Relaxed crystal structures

Ni5H4 (R-3m), relaxed in r2SCAN:
{"group": "R-3m", "cell": {"a": 2.576, "c": 31.481}, "sites": [["Ni", "3a", 0, 0, 0], ["Ni", "6c", 0, 0, 0.1982], ["Ni", "6c", 0, 0, 0.4012], ["H", "6c", 0, 0, 0.104], ["H", "6c", 0, 0, 0.299]]}

NiCu (P4/mmm), relaxed in PBEsol:
{"group": "P4/mmm", "cell": {"a": 2.465, "c": 3.545}, "sites": [["Ni", "1a", 0, 0, 0], ["Cu", "1d", 0.5, 0.5, 0.5]]}

Ni3Pd (Pm-3m), relaxed in PBEsol:
{"group": "Pm-3m", "cell": {"a": 3.586}, "sites": [["Pd", "1a", 0, 0, 0], ["Ni", "3c", 0, 0.5, 0.5]]}

Ni2Pd3Ag (P4/mmm), relaxed in r2SCAN:
{"group": "P4/mmm", "cell": {"a": 2.763, "c": 10.967}, "sites": [["Ag", "1a", 0, 0, 0], ["Pd", "2h", 0.5, 0.5, 0.1909], ["Ni", "2g", 0, 0, 0.3432], ["Pd", "1d", 0.5, 0.5, 0.5]]}

NiPdAu (Cmcm), relaxed in r2SCAN:
{"group": "Cmcm", "cell": {"a": 3.937, "b": 11.15, "c": 3.963}, "sites": [["Ni", "4c", 0, 0.2498, 0.25], ["Pd", "4c", 0, 0.5949, 0.25], ["Au", "4c", 0, 0.9063, 0.25]]}

Ni4N (Pm-3m), relaxed in PBEsol:
{"group": "Pm-3m", "cell": {"a": 3.672}, "sites": [["Ni", "1a", 0, 0, 0], ["Ni", "3c", 0, 0.5, 0.5], ["N", "1b", 0.5, 0.5, 0.5]]}

Ni2Pd2H (P4/mmm), relaxed in PBEsol:
{"group": "P4/mmm", "cell": {"a": 3.878, "c": 3.531}, "sites": [["Ni", "1a", 0, 0, 0], ["Ni", "1c", 0.5, 0.5, 0], ["Pd", "2e", 0, 0.5, 0.5], ["H", "1d", 0.5, 0.5, 0.5]]}

Ni2Pd3H (I4/mmm), relaxed in r2SCAN:
{"group": "I4/mmm", "cell": {"a": 2.794, "c": 17.714}, "sites": [["Pd", "2a", 0, 0, 0], ["H", "2b", 0, 0, 0.5], ["Ni", "4e", 0, 0, 0.3973], ["Pd", "4e", 0, 0, 0.194]]}

Ni4Pd6H (Cmmm), relaxed in r2SCAN:
{"group": "Cmmm", "cell": {"a": 3.913, "b": 17.745, "c": 3.916}, "sites": [["H", "2a", 0, 0, 0], ["Pd", "2b", 0.5, 0, 0], ["Pd", "2d", 0, 0, 0.5], ["Ni", "4i", 0, 0.1006, 0], ["Ni", "4j", 0, 0.4001, 0.5], ["Pd", "4i", 0, 0.3066, 0], ["Pd", "4j", 0, 0.1935, 0.5]]}

Ni3PdH (Pm-3m), relaxed in PBEsol:
{"group": "Pm-3m", "cell": {"a": 3.629}, "sites": [["Pd", "1a", 0, 0, 0], ["Ni", "3c", 0, 0.5, 0.5], ["H", "1b", 0.5, 0.5, 0.5]]}

Ni2Pd3Au (Pmma), relaxed in r2SCAN:
{"group": "Pmma", "cell": {"a": 3.902, "b": 3.89, "c": 11.038}, "sites": [["Au", "2e", 0.25, 0, 0.0957], ["Pd", "2f", 0.25, 0.5, 0.9049], ["Pd", "2e", 0.25, 0, 0.7183], ["Pd", "2f", 0.25, 0.5, 0.2824], ["Ni", "2e", 0.25, 0, 0.4368], ["Ni", "2f", 0.25, 0.5, 0.5622]]}

Ni2Pd3Au (P4mm), relaxed in r2SCAN:
{"group": "P4mm", "cell": {"a": 2.762, "c": 10.976}, "sites": [["Au", "1a", 0, 0, 0], ["Pd", "1b", 0.5, 0.5, 0.1921], ["Ni", "1a", 0, 0, 0.3474], ["Ni", "1b", 0.5, 0.5, 0.4727], ["Pd", "1a", 0, 0, 0.6278], ["Pd", "1b", 0.5, 0.5, 0.8097]]}

Ni2Pd2Au (I4/mmm), relaxed in r2SCAN:
{"group": "I4/mmm", "cell": {"a": 2.768, "c": 17.967}, "sites": [["Au", "2a", 0, 0, 0], ["Pd", "4e", 0, 0, 0.3828], ["Ni", "4e", 0, 0, 0.2118]]}

Ni2Pd2Au (P4/mmm), relaxed in r2SCAN:
{"group": "P4/mmm", "cell": {"a": 2.801, "c": 17.539}, "sites": [["Ni", "1a", 0, 0, 0], ["Pd", "2h", 0.5, 0.5, 0.0929], ["Au", "2g", 0, 0, 0.2112], ["Pd", "2h", 0.5, 0.5, 0.3292], ["Ni", "2g", 0, 0, 0.4234], ["Ni", "1d", 0.5, 0.5, 0.5]]}

Ni2Pd2Au (P-3), relaxed in r2SCAN:
{"group": "P-3", "cell": {"a": 4.886, "c": 20.091}, "sites": [["Ni", "1a", 0, 0, 0], ["Ni", "3e", 0.5, 0, 0], ["Ni", "2d", "1/3", "2/3", 0.1032], ["Ni", "6g", 0.3331, 0.1564, 0.0988], ["Pd", "6g", 0.3335, 0.3404, 0.2116], ["Au", "2c", 0, 0, 0.3279], ["Au", "2d", "1/3", "2/3", 0.3301], ["Au", "2d", "1/3", "2/3", 0.6721], ["Pd", "6g", 0.3336, 0.0013, 0.4444]]}
